Relaxed structures from a DFT study of Nb on W's site at the 1/2⟨111⟩ screw dislocation in W (Im-3m)

They can include metastable forms and reference structures, such as a clean host or a free molecule. Learned potentials proposed many of the starting structures, and made any amorphous part.

The defect in the dipole's cell (NbW692), relaxed in PBEsol with the first 510 atoms held:
693
Lattice="27.0911 -24.573 1.3645 27.0911 24.573 -1.3645 0 0 8.1959" pbc="T T T"
W 27.739 21.22 -1.048
W 14.846 12.286 -0.56
W 38.057 12.286 -0.622
W 18.725 10.058 -0.394
W 34.188 10.056 -0.444
W 18.725 14.513 -0.394
W 34.188 14.516 -0.444
W 18.73 5.598 -0.292
W 22.596 7.825 -0.271
W 30.321 7.82 -0.297
W 26.46 10.053 -0.285
W 22.595 12.285 -0.315
W 30.324 12.285 -0.341
W 26.46 14.517 -0.285
W 22.596 16.746 -0.27
W 30.321 16.75 -0.297
W 30.312 3.35 -0.165
W 26.457 5.587 -0.202
W 26.457 18.983 -0.201
W 30.312 21.222 -0.164
W 18.73 1.13 -0.056
W 9.648 3.382 -0.082
W 22.593 3.359 -0.137
W 44.512 5.593 -0.102
W 26.447 1.117 -0.048
W 26.448 23.455 -0.047
W 40.648 3.377 0.072
W 9.663 7.834 0.073
W 18.719 -3.354 0.215
W 34.16 -3.37 0.227
W 14.889 -1.138 0.218
W 38.027 -1.144 0.23
W 40.638 7.83 0.151
W 47.11 -3.366 0.29
W 13.558 5.616 0.33
W 13.552 10.061 0.293
W 4.501 -1.111 0.377
W 43.255 -1.134 0.372
W 50.966 -1.122 0.412
W 36.764 5.599 0.416
W 36.767 10.057 0.356
W 36.767 14.515 0.355
W 14.84 -5.6 0.491
W 8.349 1.134 0.536
W 47.103 1.11 0.531
W 17.436 7.83 0.506
W 32.897 7.823 0.546
W 17.432 12.285 0.46
W 32.9 12.285 0.502
W 32.897 16.749 0.546
W 38.052 -10.062 0.614
W 38.046 -5.617 0.577
W 21.306 10.056 0.584
W 29.036 10.053 0.603
W 25.172 12.285 0.616
W 21.306 14.514 0.584
W 29.035 14.518 0.603
W 13.577 1.143 0.677
W 36.715 1.137 0.689
W 17.444 3.369 0.681
W 32.885 3.353 0.693
W 21.307 5.595 0.679
W 29.031 5.586 0.688
W 25.172 7.822 0.658
W 25.172 16.748 0.659
W 21.307 18.976 0.68
W 29.031 18.985 0.689
W 10.966 -7.831 0.756
W 41.941 -7.835 0.835
W 10.956 -3.378 0.835
W 25.167 3.355 0.781
W 43.236 3.365 0.773
W 25.166 21.217 0.783
W 21.302 1.125 0.865
W 29.02 1.113 0.852
W 8.365 5.604 0.854
W 43.219 7.826 0.924
W 7.092 -5.594 1.009
W 41.956 -3.383 0.989
W 17.446 -1.116 1.026
W 25.157 -1.118 0.955
W 32.874 -1.131 0.963
W 45.821 -5.601 1.074
W 39.346 1.143 1.141
W 12.257 3.415 1.137
W 39.347 5.603 1.138
W 12.257 7.837 1.137
W 39.348 10.059 1.138
W 49.684 -3.36 1.23
W 7.067 -1.116 1.246
W 17.422 -5.593 1.263
W 36.739 -3.383 1.285
W 45.821 -1.131 1.311
W 16.141 10.059 1.327
W 35.477 12.286 1.317
W 16.141 14.512 1.328
W 36.754 -7.834 1.438
W 13.556 -3.378 1.437
W 3.211 1.126 1.408
W 49.675 1.114 1.422
W 16.149 5.603 1.419
W 35.477 7.826 1.351
W 35.476 16.746 1.351
W 13.547 -12.287 1.528
W 13.547 -7.831 1.515
W 35.459 3.365 1.501
W 20.017 7.828 1.501
W 23.884 10.054 1.53
W 31.611 10.053 1.461
W 20.015 12.285 1.454
W 27.748 12.285 1.518
W 23.884 14.516 1.531
W 31.611 14.518 1.461
W 20.017 16.743 1.502
W 10.935 1.141 1.594
W 41.98 1.137 1.584
W 7.069 3.37 1.591
W 45.81 3.354 1.582
W 23.882 5.591 1.617
W 31.605 5.588 1.551
W 27.747 7.82 1.56
W 27.747 16.75 1.561
W 23.882 18.98 1.618
W 31.605 18.983 1.552
W 40.643 -10.062 1.658
W 40.648 -5.617 1.696
W 16.163 1.133 1.737
W 31.592 1.111 1.744
W 20.019 3.365 1.655
W 27.739 3.351 1.683
W 27.739 21.22 1.684
W 9.673 -5.6 1.781
W 23.876 1.121 1.778
W 27.728 -23.452 1.859
W 44.527 -7.831 1.871
W 20.012 -1.111 1.896
W 27.729 -1.121 1.861
W 35.441 -1.134 1.903
W 10.956 5.617 1.943
W 41.931 5.599 1.859
W 41.928 10.058 1.919
W 44.535 -3.37 2.048
W 40.669 -1.142 2.046
W 5.793 -3.355 2.058
W 16.145 -3.365 2.138
W 9.624 -1.138 2.056
W 38.057 7.83 2.124
W 38.057 12.286 2.11
W 35.455 -5.603 2.22
W 1.929 -1.114 2.218
W 48.393 -1.127 2.232
W 38.048 3.378 2.202
W 14.85 7.834 2.201
W 14.846 12.286 2.172
W 16.128 -7.826 2.288
W 5.783 1.13 2.329
W 52.247 1.117 2.321
W 18.725 10.058 2.338
W 34.188 10.056 2.288
W 18.725 14.513 2.338
W 34.188 14.516 2.288
W 44.537 1.116 2.394
W 14.865 3.382 2.354
W 18.73 5.598 2.44
W 34.182 5.592 2.377
W 30.321 7.82 2.435
W 26.46 10.053 2.447
W 22.595 12.285 2.417
W 30.324 12.285 2.391
W 26.46 14.517 2.447
W 30.321 16.75 2.435
W 39.348 -12.287 2.501
W 12.256 -10.059 2.502
W 39.347 -7.838 2.502
W 12.257 -5.603 2.502
W 39.347 -3.416 2.502
W 12.258 -1.144 2.499
W 26.457 5.587 2.53
W 22.596 7.825 2.461
W 22.596 16.746 2.462
W 26.457 18.983 2.531
W 34.158 1.115 2.613
W 9.648 3.382 2.65
W 22.593 3.359 2.595
W 30.312 3.35 2.567
W 44.512 5.593 2.63
W 30.312 21.222 2.568
W 18.73 1.13 2.676
W 26.447 1.117 2.684
W 26.448 23.455 2.685
W 43.239 -5.604 2.786
W 22.584 -1.114 2.787
W 30.302 -1.126 2.774
W 40.648 3.377 2.804
W 9.663 7.834 2.805
W 8.368 -3.366 2.867
W 18.719 -3.354 2.947
W 40.638 7.83 2.883
W 34.16 -3.37 2.959
W 47.11 -3.366 3.022
W 14.889 -1.138 2.95
W 38.027 -1.144 2.962
W 13.552 10.061 3.025
W 4.501 -1.111 3.109
W 43.255 -1.134 3.104
W 50.966 -1.122 3.144
W 13.558 5.616 3.062
W 36.764 5.599 3.148
W 36.767 10.057 3.088
W 36.767 14.515 3.087
W 14.84 -5.6 3.223
W 17.436 7.83 3.238
W 17.432 12.285 3.192
W 32.9 12.285 3.234
W 38.052 -14.512 3.345
W 14.837 -10.058 3.283
W 38.052 -10.062 3.346
W 38.046 -5.617 3.309
W 8.349 1.134 3.268
W 47.103 1.11 3.263
W 32.897 7.823 3.278
W 21.306 10.056 3.316
W 29.036 10.053 3.335
W 25.172 12.285 3.348
W 21.306 14.514 3.316
W 29.035 14.518 3.335
W 32.897 16.749 3.278
W 13.577 1.143 3.409
W 36.715 1.138 3.421
W 17.444 3.369 3.413
W 32.885 3.353 3.425
W 21.307 5.595 3.411
W 29.031 5.586 3.42
W 25.172 7.822 3.39
W 25.172 16.748 3.391
W 21.307 18.976 3.412
W 29.031 18.985 3.421
W 10.966 -7.831 3.488
W 25.167 3.355 3.513
W 43.236 3.365 3.505
W 25.166 21.217 3.515
W 41.941 -7.835 3.567
W 10.956 -3.378 3.567
W 21.302 1.125 3.597
W 29.02 1.113 3.584
W 8.365 5.604 3.586
W 7.092 -5.594 3.741
W 41.956 -3.383 3.721
W 25.157 -1.118 3.687
W 32.874 -1.131 3.695
W 43.219 7.826 3.656
W 45.821 -5.601 3.806
W 17.446 -1.116 3.758
W 39.346 1.143 3.873
W 12.257 3.415 3.869
W 39.347 5.603 3.87
W 12.257 7.837 3.869
W 39.348 10.059 3.87
W 17.422 -5.593 3.995
W 36.739 -3.383 4.017
W 49.684 -3.36 3.962
W 7.067 -1.116 3.978
W 45.821 -1.131 4.042
W 35.477 12.286 4.049
W 3.211 1.126 4.14
W 35.477 7.826 4.083
W 16.141 10.059 4.059
W 16.141 14.512 4.06
W 35.476 16.746 4.083
W 13.547 -7.831 4.247
W 36.754 -7.834 4.17
W 13.556 -3.378 4.169
W 49.675 1.114 4.154
W 35.459 3.365 4.233
W 16.149 5.603 4.151
W 20.017 7.828 4.233
W 31.611 10.053 4.193
W 20.015 12.285 4.186
W 31.611 14.518 4.193
W 20.017 16.743 4.234
W 13.547 -12.287 4.26
W 10.935 1.141 4.326
W 41.98 1.137 4.316
W 7.069 3.37 4.323
W 45.811 3.354 4.314
W 23.882 5.591 4.349
W 31.605 5.588 4.283
W 27.747 7.82 4.292
W 23.884 10.054 4.262
W 27.748 12.285 4.25
W 23.884 14.516 4.263
W 27.747 16.75 4.293
W 31.605 18.983 4.283
W 40.643 -10.062 4.39
W 40.648 -5.617 4.428
W 20.019 3.365 4.387
W 27.739 3.351 4.415
W 23.882 18.98 4.35
W 27.739 21.22 4.416
W 9.673 -5.6 4.513
W 16.163 1.133 4.469
W 23.876 1.121 4.51
W 31.592 1.111 4.475
W 27.728 -23.452 4.591
W 44.527 -7.831 4.603
W 20.012 -1.111 4.628
W 27.729 -1.121 4.593
W 35.441 -1.134 4.635
W 41.931 5.599 4.591
W 10.956 5.617 4.675
W 41.928 10.058 4.651
W 5.793 -3.355 4.79
W 44.535 -3.37 4.78
W 9.624 -1.138 4.788
W 40.669 -1.142 4.778
W 38.057 12.286 4.842
W 16.145 -3.365 4.87
W 38.048 3.378 4.934
W 14.85 7.834 4.933
W 38.057 7.83 4.856
W 14.846 12.286 4.904
W 16.128 -7.827 5.02
W 35.455 -5.603 4.952
W 1.929 -1.114 4.95
W 48.393 -1.127 4.964
W 34.188 10.056 5.02
W 34.188 14.516 5.02
W 5.783 1.13 5.061
W 44.537 1.116 5.126
W 52.247 1.117 5.053
W 14.865 3.382 5.086
W 34.182 5.592 5.109
W 18.725 10.058 5.07
W 22.595 12.285 5.149
W 30.324 12.285 5.123
W 18.725 14.513 5.07
W 39.348 -12.287 5.233
W 12.256 -10.059 5.234
W 39.347 -7.838 5.234
W 12.257 -5.603 5.234
W 39.347 -3.416 5.234
W 12.258 -1.144 5.231
W 18.73 5.598 5.172
W 22.596 7.825 5.193
W 30.321 7.82 5.167
W 26.46 10.053 5.179
W 26.46 14.517 5.179
W 22.596 16.746 5.194
W 30.321 16.75 5.167
W 34.158 1.115 5.345
W 22.593 3.359 5.327
W 30.312 3.35 5.299
W 26.457 5.587 5.262
W 26.457 18.983 5.263
W 30.312 21.222 5.3
W 18.73 1.13 5.408
W 26.447 1.117 5.416
W 9.648 3.382 5.382
W 44.512 5.593 5.362
W 26.448 23.455 5.417
W 43.239 -5.604 5.518
W 22.584 -1.114 5.519
W 30.302 -1.126 5.506
W 40.648 3.377 5.536
W 9.663 7.834 5.537
W 8.368 -3.366 5.599
W 40.638 7.83 5.615
W 18.719 -3.354 5.679
W 34.16 -3.37 5.691
W 14.889 -1.138 5.682
W 38.027 -1.144 5.694
W 47.11 -3.366 5.754
W 4.501 -1.111 5.841
W 43.255 -1.134 5.836
W 13.558 5.616 5.794
W 13.552 10.061 5.757
W 36.767 10.057 5.819
W 36.767 14.515 5.819
W 50.966 -1.122 5.876
W 36.764 5.599 5.88
W 17.432 12.285 5.924
W 14.837 -10.058 6.015
W 14.84 -5.6 5.955
W 38.046 -5.617 6.041
W 8.349 1.134 6
W 47.103 1.11 5.995
W 17.436 7.83 5.97
W 32.897 7.823 6.01
W 21.306 10.056 6.048
W 32.9 12.285 5.966
W 21.306 14.514 6.048
W 32.897 16.749 6.01
W 38.052 -14.512 6.077
W 38.052 -10.062 6.078
W 13.577 1.143 6.141
W 17.444 3.369 6.145
W 21.307 5.595 6.143
W 25.172 7.822 6.122
W 29.036 10.053 6.067
W 25.172 12.285 6.08
W 29.035 14.518 6.067
W 25.172 16.748 6.123
W 21.307 18.976 6.144
W 10.966 -7.831 6.22
W 36.715 1.138 6.153
W 25.167 3.355 6.245
W 32.885 3.353 6.157
W 43.236 3.365 6.237
W 29.031 5.586 6.152
W 29.031 18.985 6.153
W 25.166 21.217 6.247
W 41.941 -7.835 6.299
W 10.956 -3.378 6.299
W 21.302 1.125 6.329
W 29.02 1.113 6.316
W 8.365 5.604 6.318
W 25.157 -1.118 6.419
W 32.874 -1.131 6.427
W 43.219 7.826 6.388
W 7.092 -5.594 6.473
W 45.821 -5.601 6.538
W 41.956 -3.383 6.453
W 17.446 -1.116 6.49
W 39.346 1.143 6.604
W 12.257 3.415 6.601
W 39.347 5.603 6.602
W 12.257 7.837 6.601
W 39.348 10.059 6.602
W 17.422 -5.593 6.727
W 36.739 -3.383 6.749
W 49.684 -3.36 6.693
W 7.067 -1.116 6.71
W 45.821 -1.131 6.774
W 35.477 7.826 6.815
W 16.141 10.059 6.791
W 35.477 12.286 6.781
W 16.141 14.512 6.792
W 35.476 16.746 6.815
W 36.754 -7.834 6.902
W 13.556 -3.378 6.901
W 3.211 1.126 6.872
W 49.675 1.114 6.886
W 16.149 5.603 6.883
W 31.611 10.053 6.925
W 20.015 12.285 6.918
W 31.611 14.518 6.926
W 13.547 -12.287 6.992
W 13.547 -7.831 6.979
W 41.98 1.137 7.048
W 35.459 3.365 6.965
W 45.81 3.354 7.046
W 31.605 5.588 7.015
W 20.017 7.828 6.965
W 27.747 7.82 7.024
W 23.884 10.054 6.994
W 27.748 12.285 6.982
W 23.884 14.516 6.995
W 20.017 16.743 6.966
W 27.747 16.75 7.025
W 31.605 18.983 7.016
W 40.643 -10.062 7.122
W 10.935 1.141 7.058
W 7.069 3.37 7.055
W 20.019 3.365 7.119
W 27.739 3.351 7.147
W 23.882 5.591 7.081
W 23.882 18.98 7.082
W 9.673 -5.6 7.245
W 40.648 -5.617 7.16
W 16.163 1.133 7.201
W 23.876 1.121 7.242
W 31.592 1.111 7.208
W 27.728 -23.452 7.323
W 44.527 -7.831 7.335
W 27.729 -1.121 7.325
W 41.931 5.599 7.323
W 20.012 -1.111 7.36
W 35.441 -1.134 7.367
W 10.956 5.617 7.407
W 41.928 10.058 7.383
W 5.793 -3.355 7.522
W 44.535 -3.37 7.512
W 9.624 -1.138 7.52
W 40.669 -1.142 7.51
W 16.145 -3.365 7.602
W 38.057 7.83 7.588
W 35.455 -5.603 7.684
W 1.929 -1.114 7.682
W 48.393 -1.127 7.696
W 38.048 3.378 7.666
W 14.85 7.834 7.665
W 16.128 -7.827 7.752
W 5.783 1.13 7.793
W 52.247 1.117 7.785
W 14.865 3.382 7.819
W 34.182 5.592 7.841
W 44.537 1.116 7.858
W 39.348 -12.287 7.966
W 12.256 -10.059 7.966
W 39.347 -7.838 7.966
W 12.257 -5.603 7.966
W 39.347 -3.416 7.966
W 12.258 -1.144 7.963
W 34.158 1.115 8.077
W 43.239 -5.604 8.25
W 30.302 -1.126 8.238
W 8.368 -3.366 8.331
W 22.584 -1.114 8.251
W 14.837 -10.058 8.748
W 38.052 -14.512 8.809
W 4.495 3.365 0.618
W 47.09 5.588 0.723
W 29.011 -3.359 1.045
W 25.147 -18.986 1.107
W 25.147 -5.586 1.108
W 21.292 -3.351 1.072
W 32.874 -18.973 1.198
W 21.282 -16.753 1.203
W 29.009 -16.746 1.179
W 25.141 -14.523 1.187
W 21.28 -12.286 1.249
W 29.016 -12.286 1.218
W 25.141 -10.048 1.188
W 21.282 -7.82 1.204
W 29.009 -7.826 1.18
W 32.874 -5.599 1.2
W 32.881 -14.514 1.301
W 32.881 -10.058 1.301
W 17.415 -14.517 1.351
W 17.416 -10.056 1.351
W 36.759 -12.287 1.467
W 23.865 -21.221 1.955
W 27.722 -18.981 2.021
W 27.722 -5.59 2.022
W 23.865 -3.351 1.956
W 31.586 -3.365 1.984
W 23.856 -16.754 2.076
W 31.588 -16.745 2.138
W 27.726 -14.527 2.104
W 23.843 -12.286 2.117
W 27.726 -10.044 2.104
W 23.856 -7.818 2.077
W 31.588 -7.828 2.139
W 19.999 -5.588 2.088
W 19.992 -14.519 2.178
W 31.594 -12.286 2.183
W 19.992 -10.054 2.178
W 35.464 -14.513 2.311
W 16.126 -12.286 2.322
W 35.465 -10.06 2.312
W 48.383 3.35 2.438
W 26.438 -21.218 2.856
W 26.438 -3.355 2.858
W 22.573 -18.986 2.95
W 30.297 -18.977 2.959
W 26.433 -16.753 2.98
W 22.565 -14.521 3.036
Nb 26.431 -12.286 3.023
W 22.565 -10.052 3.036
W 26.433 -7.819 2.98
W 22.573 -5.586 2.951
W 30.297 -5.595 2.96
W 18.707 -16.75 3.093
W 34.169 -16.743 3.133
W 30.301 -14.517 3.055
W 18.703 -12.286 3.137
W 30.301 -10.055 3.055
W 18.707 -7.823 3.093
W 34.169 -7.83 3.134
W 34.173 -12.286 3.179
W 4.494 3.365 3.35
W 47.09 5.589 3.455
W 29.011 -21.214 3.775
W 25.147 -18.985 3.839
W 25.147 -5.587 3.84
W 21.292 -3.35 3.804
W 29.011 -3.359 3.776
W 32.874 -18.973 3.93
W 21.282 -16.752 3.936
W 29.011 -16.75 3.911
W 25.138 -14.528 3.927
W 25.138 -10.044 3.928
W 21.282 -7.82 3.936
W 29.011 -7.822 3.912
W 32.874 -5.598 3.931
W 32.88 -14.514 4.033
W 21.276 -12.286 3.982
W 29.022 -12.286 3.959
W 32.88 -10.058 4.033
W 17.415 -14.517 4.083
W 17.416 -10.056 4.083
W 36.76 -12.287 4.199
W 23.865 -21.221 4.687
W 23.865 -3.351 4.687
W 31.585 -3.365 4.716
W 27.722 -18.982 4.753
W 23.858 -16.751 4.809
W 27.723 -14.522 4.845
W 27.724 -10.049 4.845
W 23.858 -7.821 4.809
W 19.999 -5.588 4.82
W 27.723 -5.59 4.754
W 31.588 -16.745 4.87
W 19.991 -14.519 4.91
W 23.849 -12.286 4.857
W 31.589 -12.286 4.915
W 19.992 -10.053 4.91
W 31.589 -7.827 4.871
W 35.464 -14.513 5.043
W 35.465 -10.06 5.043
W 16.126 -12.286 5.054
W 48.383 3.35 5.17
W 26.438 -21.218 5.588
W 26.438 -3.355 5.59
W 22.572 -18.988 5.682
W 30.298 -18.978 5.692
W 26.434 -16.753 5.713
W 26.434 -7.819 5.714
W 22.572 -5.585 5.682
W 30.298 -5.594 5.693
W 18.707 -16.75 5.825
W 22.565 -14.519 5.769
W 30.301 -14.518 5.788
W 26.432 -12.286 5.77
W 22.565 -10.052 5.769
W 30.301 -10.054 5.789
W 18.707 -7.823 5.825
W 34.169 -16.743 5.865
W 18.702 -12.286 5.87
W 34.174 -12.286 5.91
W 34.169 -7.83 5.866
W 4.494 3.365 6.082
W 47.09 5.588 6.187
W 29.011 -21.214 6.507
W 21.292 -3.351 6.536
W 29.011 -3.358 6.508
W 25.147 -18.985 6.571
W 29.011 -16.75 6.643
W 29.011 -7.822 6.644
W 25.147 -5.587 6.572
W 32.875 -18.974 6.662
W 21.282 -16.752 6.667
W 25.141 -14.521 6.656
W 21.276 -12.286 6.714
W 29.014 -12.286 6.687
W 25.141 -10.05 6.656
W 21.282 -7.82 6.667
W 32.875 -5.598 6.663
W 17.415 -14.517 6.815
W 32.881 -14.514 6.764
W 17.415 -10.056 6.815
W 32.881 -10.058 6.764
W 36.759 -12.287 6.931
W 23.865 -21.222 7.419
W 23.865 -3.351 7.42
W 31.585 -3.365 7.448
W 27.722 -18.982 7.486
W 23.856 -16.754 7.54
W 23.856 -7.818 7.541
W 27.723 -5.59 7.487
W 31.588 -16.745 7.602
W 19.991 -14.519 7.643
W 27.722 -14.52 7.572
W 23.85 -12.286 7.584
W 31.594 -12.286 7.647
W 19.992 -10.054 7.643
W 27.722 -10.05 7.572
W 31.588 -7.827 7.603
W 19.998 -5.588 7.552
W 35.465 -14.513 7.775
W 16.126 -12.286 7.786
W 35.465 -10.06 7.776
W 48.383 3.35 7.902
W 26.438 -21.218 8.32
W 26.438 -3.355 8.322
W 22.572 -18.987 8.414
W 30.298 -18.978 8.424
W 26.432 -16.753 8.442
W 26.432 -7.819 8.443
W 22.573 -5.585 8.415
W 30.298 -5.594 8.425
W 22.566 -14.521 8.499
W 30.302 -14.516 8.517
W 26.431 -12.286 8.472
W 22.566 -10.05 8.499
W 30.302 -10.056 8.518
W 18.707 -16.75 8.557
W 34.169 -16.743 8.597
W 18.702 -12.286 8.602
W 34.174 -12.286 8.642
W 18.707 -7.823 8.557
W 34.169 -7.83 8.598
W 29.011 -21.214 9.239

The defect in the perfect supercell (NbW215), relaxed in PBEsol with the first 36 atoms held:
216
Lattice="20.6059 0 -0.9107 11.5908 20.0759 0 0 0 8.1959" pbc="T T T"
W 7.727 8.923 0
W 11.591 11.153 0
W 23.182 13.384 0
W 19.318 15.615 0
W 10.303 8.923 0.911
W 6.439 11.153 0.911
W 18.03 13.384 0.911
W 21.894 15.615 0.911
W 9.015 6.692 1.821
W 9.015 11.153 1.821
W 20.606 13.384 1.821
W 20.606 17.845 1.821
W 7.727 8.923 2.732
W 11.591 11.153 2.732
W 23.182 13.384 2.732
W 19.318 15.615 2.732
W 10.303 8.923 3.643
W 6.439 11.153 3.643
W 18.03 13.384 3.643
W 21.894 15.615 3.643
W 9.015 6.692 4.553
W 9.015 11.153 4.553
W 20.606 13.384 4.553
W 20.606 17.845 4.553
W 7.727 8.923 5.464
W 11.591 11.153 5.464
W 23.182 13.384 5.464
W 19.318 15.615 5.464
W 10.303 8.923 6.375
W 6.439 11.153 6.375
W 18.03 13.384 6.375
W 21.894 15.615 6.375
W 9.015 6.692 7.285
W 9.015 11.153 7.285
W 20.606 13.384 7.285
W 20.606 17.845 7.285
W 7.728 0 0
W 15.451 -0.002 0
W 3.868 2.231 -0.003
W 11.591 2.231 0
Nb 19.318 2.231 -0.001
W 7.728 4.462 0
W 15.451 4.463 0
W 3.864 6.693 0
W 11.59 6.692 0
W 19.318 6.696 -0.001
W 15.454 8.923 0
W 23.182 8.923 0
W 19.318 11.154 0
W 7.727 13.383 0
W 15.455 13.383 0
W 11.591 15.614 0.001
W 27.045 15.614 0
W 15.455 17.845 0
W 23.182 17.845 0
W 2.579 -0.002 0.91
W 10.303 0 0.91
W 6.44 2.231 0.91
W 14.163 2.231 0.913
W 2.579 4.463 0.91
W 10.303 4.462 0.91
W 18.024 4.473 0.914
W 6.44 6.692 0.91
W 14.166 6.693 0.91
W 21.896 6.695 0.912
W 18.03 8.924 0.91
W 14.166 11.154 0.91
W 21.894 11.154 0.91
W 10.303 13.383 0.911
W 25.757 13.383 0.911
W 14.167 15.614 0.911
W 10.303 17.842 0.911
W 18.031 17.845 0.911
W 25.757 17.845 0.91
W 29.615 20.066 0.915
W 5.152 0 1.821
W 12.877 0 1.822
W 1.3 2.231 1.825
W 9.016 2.231 1.821
W 16.736 2.231 1.825
W 5.152 4.462 1.821
W 12.877 4.462 1.822
W 20.609 4.467 1.825
W 16.742 6.691 1.819
W 5.152 8.923 1.821
W 12.878 8.923 1.821
W 20.607 8.924 1.821
W 16.742 11.154 1.821
W 24.47 11.154 1.821
W 12.879 13.383 1.821
W 9.015 15.614 1.821
W 16.743 15.614 1.821
W 24.469 15.614 1.821
W 12.881 17.842 1.823
W 28.333 17.846 1.82
W 7.728 0 2.732
W 15.451 -0.001 2.733
W 3.863 2.231 2.73
W 11.589 2.231 2.732
W 19.318 2.231 2.746
W 7.728 4.461 2.731
W 15.45 4.463 2.733
W 3.865 6.693 2.732
W 11.59 6.692 2.732
W 19.319 6.696 2.733
W 15.454 8.924 2.731
W 23.182 8.924 2.732
W 19.318 11.154 2.732
W 7.727 13.383 2.732
W 15.454 13.384 2.732
W 11.591 15.613 2.732
W 27.044 15.613 2.731
W 15.456 17.844 2.732
W 23.181 17.845 2.732
W 11.594 20.071 2.736
W 10.302 0 3.642
W 6.441 2.231 3.642
W 14.163 2.231 3.645
W 2.578 4.464 3.643
W 10.302 4.462 3.642
W 18.028 4.465 3.642
W 6.44 6.692 3.643
W 14.166 6.693 3.642
W 21.896 6.695 3.644
W 18.03 8.924 3.641
W 14.166 11.154 3.643
W 21.894 11.154 3.642
W 10.303 13.383 3.643
W 25.757 13.384 3.643
W 14.167 15.614 3.643
W 10.304 17.841 3.644
W 18.031 17.845 3.643
W 25.757 17.844 3.642
W 14.169 20.073 3.644
W 29.619 20.072 3.643
W 5.153 0 4.552
W 12.877 0 4.554
W 1.293 2.231 4.553
W 9.015 2.231 4.553
W 16.737 2.231 4.553
W 5.153 4.461 4.552
W 12.877 4.462 4.554
W 20.609 4.465 4.552
W 16.741 6.695 4.55
W 5.152 8.923 4.553
W 12.878 8.923 4.553
W 20.607 8.924 4.554
W 16.742 11.154 4.553
W 24.47 11.154 4.553
W 12.879 13.383 4.553
W 9.014 15.613 4.552
W 16.743 15.614 4.553
W 24.469 15.614 4.553
W 12.881 17.842 4.556
W 28.331 17.842 4.551
W 19.319 2.231 5.449
W 7.728 0 5.464
W 3.867 2.231 5.461
W 11.589 2.231 5.464
W 7.728 4.462 5.464
W 15.452 4.464 5.462
W 3.865 6.693 5.464
W 11.59 6.692 5.464
W 19.317 6.696 5.462
W 15.454 8.924 5.463
W 23.183 8.924 5.464
W 19.318 11.154 5.464
W 7.727 13.383 5.464
W 15.454 13.383 5.464
W 11.591 15.614 5.465
W 27.045 15.614 5.463
W 15.455 17.844 5.465
W 23.181 17.845 5.464
W 11.593 20.072 5.464
W 27.043 20.073 5.462
W 2.58 -0.001 6.373
W 10.303 0 6.375
W 6.441 2.231 6.374
W 14.167 2.231 6.376
W 2.58 4.462 6.372
W 10.303 4.462 6.375
W 18.027 4.467 6.369
W 6.44 6.692 6.374
W 14.165 6.693 6.374
W 21.894 6.692 6.375
W 18.03 8.924 6.374
W 14.167 11.153 6.375
W 21.894 11.154 6.375
W 10.303 13.383 6.375
W 25.757 13.384 6.375
W 14.168 15.613 6.375
W 10.302 17.842 6.373
W 18.031 17.845 6.374
W 25.756 17.844 6.374
W 29.618 20.071 6.37
W 5.153 0 7.285
W 12.878 0 7.285
W 1.294 2.231 7.28
W 9.015 2.231 7.285
W 16.73 2.231 7.281
W 5.153 4.462 7.284
W 12.878 4.462 7.285
W 20.613 4.472 7.28
W 16.74 6.695 7.283
W 5.152 8.923 7.285
W 12.878 8.923 7.285
W 20.606 8.924 7.285
W 16.742 11.154 7.285
W 24.47 11.154 7.285
W 12.879 13.383 7.285
W 9.014 15.613 7.285
W 16.743 15.614 7.286
W 24.469 15.614 7.285
W 12.879 17.846 7.287
W 28.332 17.842 7.283
W 11.597 20.066 8.192
